Relaxed structures from a DFT study of the etch step (*Si)GeH2F + HF(g) + H2O(g) → *SiH + GeH2F2(g) + H2O(g) (HF breaking the last Ge-Si back bond, with H2O as the proton's relay) on Si(111), with one H on each top Si atom

They can include metastable forms, forms that only their symmetry keeps from distorting, and reference structures, such as a clean host or a free molecule. Many lattices were held, and may come from another functional. Learned potentials proposed many of the starting structures, and made any amorphous part.

A slab (2 F, 1 Ge, 22 H, 1 O and 54 Si atoms), relaxed in r2SCAN+rVV10 with the first 27 atoms held:
80
Lattice="11.531 0 0 -5.7655 9.9861 0 0 0 27.5" pbc="T T F"
H 1.922 1.11 6
H 5.765 1.11 6
H 9.609 1.11 6
H 0 4.438 6
H 3.844 4.438 6
H 7.687 4.438 6
H -1.922 7.767 6
H 1.922 7.767 6
H 5.766 7.767 6
Si 1.922 1.11 7.496
Si 5.765 1.11 7.496
Si 9.609 1.11 7.496
Si 0 4.438 7.496
Si 3.844 4.438 7.496
Si 7.687 4.438 7.496
Si -1.922 7.767 7.496
Si 1.922 7.767 7.496
Si 5.766 7.767 7.496
Si 0 0 8.28
Si 3.844 0 8.28
Si 7.687 0 8.28
Si -1.922 3.329 8.28
Si 1.922 3.329 8.28
Si 5.766 3.329 8.28
Si -3.844 6.657 8.28
Si 0 6.657 8.28
Si 3.844 6.657 8.28
Si 7.688 0.004 10.63
Si 1.926 3.329 10.633
Si 5.768 3.326 10.633
Si 9.604 3.325 10.626
Si 0.014 6.654 10.622
Si 3.844 6.652 10.635
Si 7.679 6.658 10.621
Si -1.921 9.982 10.626
Si 5.763 9.984 10.626
Si 0.001 2.217 11.405
Si 3.847 2.213 11.416
Si 7.687 2.218 11.437
Si 1.928 5.542 11.442
Si 5.766 5.543 11.426
Si -1.92 5.555 11.366
Si -3.845 8.875 11.409
Si 0.004 8.871 11.402
Si 3.842 8.874 11.416
Si -1.941 5.561 13.689
Si 0.001 8.876 13.745
Si -0.009 2.222 13.754
Si 3.856 2.215 13.769
Si 7.681 2.226 13.799
Si 1.913 5.548 13.81
Si 5.767 5.536 13.783
Si -3.846 8.867 13.759
Si 3.839 8.871 13.768
Si 1.919 1.108 14.5
Si 5.766 1.091 14.548
Si 9.611 1.106 14.525
Si -0.048 4.45 14.485
Si 7.714 4.456 14.534
Si -1.916 7.76 14.502
Si 1.914 7.775 14.543
Si 5.762 7.762 14.527
Si 3.838 4.429 14.553
H 5.745 1.009 16.035
H 1.918 1.083 16.005
H 9.644 1.111 16.025
H -0.183 4.468 15.968
H 7.855 4.538 16.012
H -1.915 7.728 15.997
H 1.91 7.801 16.036
H 5.769 7.778 16.023
F 5.828 3.475 16.815
Ge 4.191 4.19 16.904
F 1.784 5.06 17.425
H 1.161 2.152 17.511
H -0.234 2.784 17.578
H 3.451 3.059 17.619
H 1.317 4.24 17.64
H 4.416 5.424 17.767
O 0.657 2.856 17.942

A slab (2 F, 1 Ge, 22 H, 1 O and 54 Si atoms), relaxed in r2SCAN+rVV10 with the first 27 atoms held:
80
Lattice="11.531 0 0 -5.7655 9.9861 0 0 0 27.5" pbc="T T F"
H 1.922 1.11 6
H 5.765 1.11 6
H 9.609 1.11 6
H 0 4.438 6
H 3.844 4.438 6
H 7.687 4.438 6
H -1.922 7.767 6
H 1.922 7.767 6
H 5.766 7.767 6
Si 1.922 1.11 7.496
Si 5.765 1.11 7.496
Si 9.609 1.11 7.496
Si 0 4.438 7.496
Si 3.844 4.438 7.496
Si 7.687 4.438 7.496
Si -1.922 7.767 7.496
Si 1.922 7.767 7.496
Si 5.766 7.767 7.496
Si 0 0 8.28
Si 3.844 0 8.28
Si 7.687 0 8.28
Si -1.922 3.329 8.28
Si 1.922 3.329 8.28
Si 5.766 3.329 8.28
Si -3.844 6.657 8.28
Si 0 6.657 8.28
Si 3.844 6.657 8.28
Si 0.001 0 10.627
Si 3.845 -0.001 10.626
Si 7.688 0.003 10.628
Si 1.923 3.327 10.627
Si 5.766 3.331 10.63
Si 9.607 3.327 10.629
Si -0.003 6.658 10.624
Si 3.846 6.659 10.628
Si 7.685 6.656 10.63
Si 0 2.219 11.413
Si 3.846 2.217 11.412
Si 7.686 2.22 11.421
Si -1.922 5.546 11.413
Si 1.92 5.549 11.399
Si 5.765 5.548 11.427
Si -3.841 8.877 11.41
Si 0.002 8.875 11.409
Si 3.844 8.878 11.412
Si 1.925 5.551 13.743
Si 0.002 2.218 13.764
Si 3.847 2.214 13.761
Si 7.683 2.22 13.774
Si -1.924 5.549 13.764
Si 5.763 5.553 13.784
Si -3.841 8.877 13.759
Si 0.003 8.876 13.757
Si 3.846 8.88 13.763
Si 1.925 1.109 14.522
Si 5.765 1.101 14.532
Si 9.609 1.112 14.526
Si 0.007 4.442 14.511
Si 3.834 4.433 14.511
Si 7.688 4.44 14.533
Si -1.918 7.768 14.521
Si 1.925 7.765 14.517
Si 5.769 7.777 14.529
H 1.926 1.11 16.017
H 5.761 1.07 16.023
H 9.613 1.112 16.022
H 0.021 4.448 16.012
H 3.779 4.424 16
H 7.713 4.449 16.029
H 1.927 7.747 16.015
H -1.915 7.766 16.017
H 5.777 7.804 16.022
F 5.523 3.215 17.558
H 1.846 4.965 17.65
H 3.106 5.814 17.778
F 5.206 5.923 17.788
O 2.492 5.276 18.292
Ge 5.682 4.513 18.69
H 7.166 4.676 18.966
H 4.69 4.305 19.812

A slab (2 F, 1 Ge, 22 H, 1 O and 54 Si atoms), relaxed in r2SCAN+rVV10 with the first 27 atoms held:
80
Lattice="11.531 0 0 -5.7655 9.9861 0 0 0 27.5" pbc="T T F"
H 1.922 1.11 6
H 5.765 1.11 6
H 9.609 1.11 6
H 0 4.438 6
H 3.844 4.438 6
H 7.687 4.438 6
H -1.922 7.767 6
H 1.922 7.767 6
H 5.766 7.767 6
Si 1.922 1.11 7.496
Si 5.765 1.11 7.496
Si 9.609 1.11 7.496
Si 0 4.438 7.496
Si 3.844 4.438 7.496
Si 7.687 4.438 7.496
Si -1.922 7.767 7.496
Si 1.922 7.767 7.496
Si 5.766 7.767 7.496
Si 0 0 8.28
Si 3.844 0 8.28
Si 7.687 0 8.28
Si -1.922 3.329 8.28
Si 1.922 3.329 8.28
Si 5.766 3.329 8.28
Si -3.844 6.657 8.28
Si 0 6.657 8.28
Si 3.844 6.657 8.28
Si 0.002 0.006 10.628
Si 7.687 0.005 10.629
Si 1.918 3.324 10.63
Si 5.77 3.325 10.631
Si 9.609 3.327 10.635
Si -3.838 6.656 10.627
Si -0.006 6.655 10.625
Si 3.845 6.658 10.619
Si -1.922 9.983 10.626
Si -0.003 2.22 11.436
Si 3.844 2.215 11.41
Si 7.69 2.22 11.438
Si -1.921 5.543 11.43
Si 1.923 5.549 11.391
Si 5.767 5.549 11.397
Si -3.844 8.876 11.411
Si 0.002 8.874 11.405
Si 3.846 8.875 11.398
Si 1.906 5.551 13.732
Si 5.778 5.553 13.74
Si 3.845 8.876 13.739
Si -0.004 2.222 13.796
Si 3.84 2.206 13.761
Si 7.691 2.223 13.802
Si -1.92 5.542 13.786
Si -3.841 8.874 13.761
Si -0.003 8.87 13.752
Si 1.919 1.102 14.534
Si 5.764 1.097 14.524
Si 9.611 1.089 14.543
Si 3.842 4.445 14.463
Si -1.921 7.765 14.529
Si 1.927 7.766 14.504
Si 5.762 7.768 14.512
Si 0.01 4.445 14.551
Si 7.681 4.45 14.551
H 9.614 0.986 16.03
H 1.939 1.09 16.029
H 5.732 1.051 16.019
H 0.096 4.502 16.036
H 7.62 4.522 16.035
H -1.916 7.784 16.023
H 1.932 7.761 16.001
H 5.757 7.765 16.007
Ge 3.83 4.444 16.837
F -1.809 3.353 17.096
F 5.305 3.537 17.29
H 8.92 2.938 17.443
H 7.489 1.394 17.526
H 2.719 3.646 17.521
H 4.035 5.794 17.527
H 6.816 2.754 17.757
O 7.626 2.249 17.948

A slab (2 F, 1 Ge, 22 H, 1 O and 54 Si atoms), relaxed in r2SCAN+rVV10 with the first 27 atoms held:
80
Lattice="11.531 0 0 -5.7655 9.9861 0 0 0 27.5" pbc="T T F"
H 1.922 1.11 6
H 5.765 1.11 6
H 9.609 1.11 6
H 0 4.438 6
H 3.844 4.438 6
H 7.687 4.438 6
H -1.922 7.767 6
H 1.922 7.767 6
H 5.766 7.767 6
Si 1.922 1.11 7.496
Si 5.765 1.11 7.496
Si 9.609 1.11 7.496
Si 0 4.438 7.496
Si 3.844 4.438 7.496
Si 7.687 4.438 7.496
Si -1.922 7.767 7.496
Si 1.922 7.767 7.496
Si 5.766 7.767 7.496
Si 0 0 8.28
Si 3.844 0 8.28
Si 7.687 0 8.28
Si -1.922 3.329 8.28
Si 1.922 3.329 8.28
Si 5.766 3.329 8.28
Si -3.844 6.657 8.28
Si 0 6.657 8.28
Si 3.844 6.657 8.28
Si 3.842 0.003 10.624
Si 7.689 0.007 10.627
Si 1.926 3.331 10.633
Si 5.767 3.328 10.633
Si 9.605 3.325 10.628
Si 0.012 6.652 10.624
Si 3.843 6.654 10.633
Si 7.686 6.658 10.625
Si 5.763 9.985 10.622
Si 0.001 2.217 11.402
Si 3.847 2.218 11.422
Si 7.685 2.221 11.435
Si 1.926 5.545 11.443
Si 5.769 5.547 11.422
Si -1.916 5.55 11.391
Si -3.845 8.877 11.405
Si 0.001 8.874 11.387
Si 3.843 8.876 11.408
Si -0.002 2.209 13.747
Si -1.924 5.543 13.732
Si 0.005 8.889 13.724
Si 3.85 2.221 13.777
Si 7.683 2.223 13.797
Si 5.767 5.545 13.776
Si 1.915 5.555 13.81
Si -3.854 8.882 13.753
Si 3.841 8.88 13.755
Si 1.921 1.112 14.522
Si 5.764 1.095 14.545
Si 9.612 1.107 14.526
Si -0.016 4.422 14.511
Si 3.84 4.441 14.548
Si 7.701 4.45 14.54
Si -1.916 7.772 14.467
Si 1.914 7.79 14.524
Si 5.76 7.769 14.523
H 5.755 0.984 16.031
H 1.902 1.1 16.017
H 9.637 1.098 16.021
H -0.076 4.368 16.002
H 7.789 4.51 16.027
H -1.93 7.798 15.973
H 5.762 7.786 16.018
H 1.896 7.869 16.014
F 5.683 3.385 16.907
Ge 4.133 4.27 16.909
H -0.862 7.007 17.218
F 1.848 5.672 17.361
H 0.948 5.965 17.562
H 3.21 3.324 17.669
H 4.479 5.54 17.676
H -1.087 5.673 17.937
O -0.486 6.427 17.898

A slab (2 F, 1 Ge, 22 H, 1 O and 54 Si atoms), relaxed in r2SCAN+rVV10 with the first 27 atoms held:
80
Lattice="11.531 0 0 -5.7655 9.9861 0 0 0 27.5" pbc="T T F"
H 1.922 1.11 6
H 5.765 1.11 6
H 9.609 1.11 6
H 0 4.438 6
H 3.844 4.438 6
H 7.687 4.438 6
H -1.922 7.767 6
H 1.922 7.767 6
H 5.766 7.767 6
Si 1.922 1.11 7.496
Si 5.765 1.11 7.496
Si 9.609 1.11 7.496
Si 0 4.438 7.496
Si 3.844 4.438 7.496
Si 7.687 4.438 7.496
Si -1.922 7.767 7.496
Si 1.922 7.767 7.496
Si 5.766 7.767 7.496
Si 0 0 8.28
Si 3.844 0 8.28
Si 7.687 0 8.28
Si -1.922 3.329 8.28
Si 1.922 3.329 8.28
Si 5.766 3.329 8.28
Si -3.844 6.657 8.28
Si 0 6.657 8.28
Si 3.844 6.657 8.28
Si 1.921 3.327 10.619
Si 5.768 3.325 10.63
Si 9.608 3.326 10.629
Si -3.84 6.658 10.624
Si -0.001 6.663 10.626
Si 3.843 6.663 10.63
Si -1.919 9.981 10.627
Si 1.923 9.985 10.635
Si 5.762 9.983 10.628
Si 0.004 2.218 11.403
Si 3.841 2.217 11.4
Si 7.689 2.216 11.429
Si -1.92 5.546 11.409
Si 1.92 5.545 11.395
Si 5.769 5.549 11.402
Si -3.844 8.875 11.409
Si 0.002 8.878 11.43
Si 3.843 8.879 11.437
Si 0.009 2.219 13.747
Si 3.841 2.205 13.745
Si 1.915 5.555 13.736
Si 7.691 2.208 13.789
Si -1.907 5.55 13.759
Si 5.776 5.56 13.751
Si -3.839 8.878 13.757
Si 0.006 8.872 13.788
Si 3.838 8.877 13.798
Si 1.921 1.106 14.526
Si 5.753 1.109 14.535
Si 9.634 1.119 14.541
Si 0.01 4.431 14.521
Si 3.845 4.438 14.464
Si 7.697 4.442 14.506
Si -1.924 7.765 14.53
Si 5.774 7.772 14.53
Si 1.922 7.751 14.551
H 1.921 1.09 16.017
H 5.674 1.143 16.024
H 9.709 1.176 16.029
H 0.01 4.438 16.015
H 7.697 4.476 16.009
H 1.913 7.652 16.034
H 5.792 7.748 16.026
H -1.938 7.755 16.025
Ge 3.823 4.437 16.838
F 1.96 9.857 17.098
F 2.468 3.413 17.295
H 7.687 0.765 17.44
H 8.07 2.876 17.353
H 5.041 3.752 17.492
H 3.57 5.77 17.545
O 7.592 2.275 17.938
H 6.68 2.593 17.925

A slab (2 F, 1 Ge, 22 H, 1 O and 54 Si atoms), relaxed in r2SCAN+rVV10 with the first 27 atoms held:
80
Lattice="11.531 0 0 -5.7655 9.9861 0 0 0 27.5" pbc="T T F"
H 1.922 1.11 6
H 5.765 1.11 6
H 9.609 1.11 6
H 0 4.438 6
H 3.844 4.438 6
H 7.687 4.438 6
H -1.922 7.767 6
H 1.922 7.767 6
H 5.766 7.767 6
Si 1.922 1.11 7.496
Si 5.765 1.11 7.496
Si 9.609 1.11 7.496
Si 0 4.438 7.496
Si 3.844 4.438 7.496
Si 7.687 4.438 7.496
Si -1.922 7.767 7.496
Si 1.922 7.767 7.496
Si 5.766 7.767 7.496
Si 0 0 8.28
Si 3.844 0 8.28
Si 7.687 0 8.28
Si -1.922 3.329 8.28
Si 1.922 3.329 8.28
Si 5.766 3.329 8.28
Si -3.844 6.657 8.28
Si 0 6.657 8.28
Si 3.844 6.657 8.28
Si 7.688 0.005 10.63
Si 1.925 3.331 10.632
Si 5.768 3.329 10.633
Si 9.604 3.327 10.625
Si 0.013 6.657 10.622
Si 3.844 6.653 10.635
Si 7.679 6.66 10.621
Si -1.921 9.985 10.627
Si 5.763 9.984 10.626
Si 0 2.218 11.403
Si 3.846 2.216 11.417
Si 7.687 2.221 11.434
Si 1.927 5.544 11.441
Si 5.766 5.546 11.43
Si -1.921 5.557 11.367
Si -3.845 8.878 11.409
Si 0.004 8.874 11.404
Si 3.842 8.875 11.415
Si -1.941 5.564 13.692
Si 0.001 8.882 13.748
Si -0.01 2.225 13.751
Si 3.855 2.222 13.771
Si 7.681 2.23 13.795
Si 5.766 5.54 13.788
Si 1.911 5.551 13.807
Si -3.846 8.87 13.76
Si 3.839 8.872 13.767
Si 1.918 1.112 14.499
Si 5.766 1.098 14.548
Si 9.609 1.108 14.522
Si -0.046 4.452 14.484
Si 7.713 4.457 14.536
Si -1.915 7.763 14.503
Si 1.914 7.777 14.543
Si 5.762 7.767 14.529
Si 3.835 4.435 14.559
H 5.75 1.025 16.036
H 1.914 1.09 16.005
H 9.642 1.111 16.022
H -0.173 4.462 15.967
H 7.854 4.531 16.015
H -1.914 7.731 15.998
H 1.911 7.802 16.036
H 5.767 7.785 16.025
F 5.81 3.508 16.849
Ge 4.166 4.204 16.915
H 1.046 2.175 17.358
F 1.736 5.06 17.484
H 3.422 3.07 17.62
H -0.304 2.814 17.709
H 1.279 4.23 17.683
H 4.369 5.444 17.774
O 0.633 2.829 17.941
